Relaxed point defects in TbMgAg (P-62m)

Each is one defect in a periodic cell, named by the atoms that it adds and removes. Nearby atoms may have rearranged, and its site needn't be the most stable one. Unless it was free, the lattice is the bulk crystal's, which may come from another functional.

One Ag vacancy (Ag17Mg18Tb18), relaxed in r2SCAN:
53
Lattice="7.6311 0 -8.3672 -3.8156 6.6087 -8.3672 3.8156 6.6087 8.3672" pbc="T T T"
Ag 3.816 6.609 -12.667
Mg 4.722 5.038 -10.491
Mg 2.002 6.609 -10.491
Mg 4.722 8.179 -10.491
Tb 5.981 2.858 -8.363
Tb 2.24 3.879 -8.35
Tb -0.516 6.609 -8.363
Tb 6.968 6.609 -8.35
Tb 2.24 9.338 -8.35
Tb 5.981 10.36 -8.363
Ag 3.816 6.609 -8.337
Ag 3.8 2.188 -6.268
Ag -0.005 4.385 -6.268
Ag 7.652 4.412 -6.268
Ag -0.005 8.833 -6.268
Ag 7.652 8.806 -6.268
Ag 3.8 11.03 -6.268
Mg 4.739 5.009 -6.224
Mg 1.969 6.609 -6.224
Mg 4.739 8.208 -6.224
Tb 6.07 2.704 -4.226
Tb 2.21 3.828 -4.17
Tb -0.693 6.609 -4.226
Ag 3.816 6.609 -4.165
Tb 7.027 6.609 -4.17
Tb 2.21 9.39 -4.17
Tb 6.07 10.513 -4.226
Ag 3.832 2.201 -2.09
Ag -0.01 4.419 -2.09
Ag 7.625 4.39 -2.09
Mg 4.754 4.983 -2.124
Mg 1.938 6.609 -2.124
Mg 4.754 8.235 -2.124
Ag -0.01 8.798 -2.09
Ag 7.625 8.827 -2.09
Ag 3.832 11.017 -2.09
Mg 0.913 1.582 -1.923
Mg 9.62 6.609 -1.923
Mg 0.913 11.636 -1.923
Tb 2.263 3.92 -0.006
Ag 3.816 6.609 -0.031
Tb 6.92 6.609 -0.006
Tb 2.263 9.297 -0.006
Mg 0.919 1.591 1.937
Mg 9.61 6.609 1.937
Mg 0.919 11.627 1.937
Mg 4.728 5.029 2.116
Mg 1.991 6.609 2.116
Mg 4.728 8.188 2.116
Tb 2.243 3.885 4.226
Tb 6.96 6.609 4.226
Tb 2.243 9.332 4.226
Ag 3.816 6.609 4.299
